Relaxed crystal structures

LiPd6In8 (R-3), relaxed in r2SCAN:
{"group": "R-3", "cell": {"a": 7.831, "c": 16.584}, "sites": [["Li", "3a", 0, 0, 0], ["Pd", "18f", -0.0005, 0.3321, 0.7167], ["In", "6c", 0, 0, 0.3324], ["In", "18f", 0.0049, 0.6856, 0.1171]]}

LiPd6In8 (Pm-3m), relaxed in r2SCAN:
{"group": "Pm-3m", "cell": {"a": 6.509}, "sites": [["Li", "1a", 0, 0, 0], ["Pd", "3c", 0, 0.5, 0.5], ["Pd", "3d", 0.5, 0, 0], ["In", "8g", 0.2563, 0.2563, 0.2563]]}

PdS (P42/m), relaxed in r2SCAN:
{"group": "P4_2/m", "cell": {"a": 6.474, "c": 6.636}, "sites": [["Pd", "2c", 0, 0.5, 0], ["Pd", "2e", 0, 0, 0.25], ["Pd", "4j", 0.4681, 0.2573, 0], ["S", "8k", 0.193, 0.3079, 0.2287]]}

PdS (P42/mmc), relaxed in r2SCAN:
{"group": "P4_2/mmc", "cell": {"a": 3.498, "c": 6.164}, "sites": [["Pd", "2c", 0, 0.5, 0], ["S", "2e", 0, 0, 0.25]]}

Pd5Si (C2/m), relaxed in r2SCAN:
{"group": "C2/m", "cell": {"a": 5.467, "b": 7.74, "c": 8.379, "beta": 99.91}, "sites": [["Pd", "4g", 0, 0.1799, 0], ["Pd", "4i", 0.2534, 0, 0.5017], ["Pd", "4i", 0.3588, 0, 0.8509], ["Pd", "8j", 0.0463, 0.2431, 0.6774], ["Si", "4i", 0.2214, 0, 0.2115]]}

LaPd8Cu4 (I4/mmm), relaxed in r2SCAN:
{"group": "I4/mmm", "cell": {"a": 8.898, "c": 4.999}, "sites": [["La", "2a", 0, 0, 0], ["Pd", "8i", 0.3482, 0, 0], ["Pd", "8j", 0.279, 0.5, 0], ["Cu", "8f", 0.25, 0.25, 0.25]]}

SrPd8Cu4 (I4/mmm), relaxed in r2SCAN:
{"group": "I4/mmm", "cell": {"a": 8.937, "c": 4.966}, "sites": [["Sr", "2a", 0, 0, 0], ["Pd", "8i", 0.3513, 0, 0], ["Pd", "8j", 0.2776, 0.5, 0], ["Cu", "8f", 0.25, 0.25, 0.25]]}
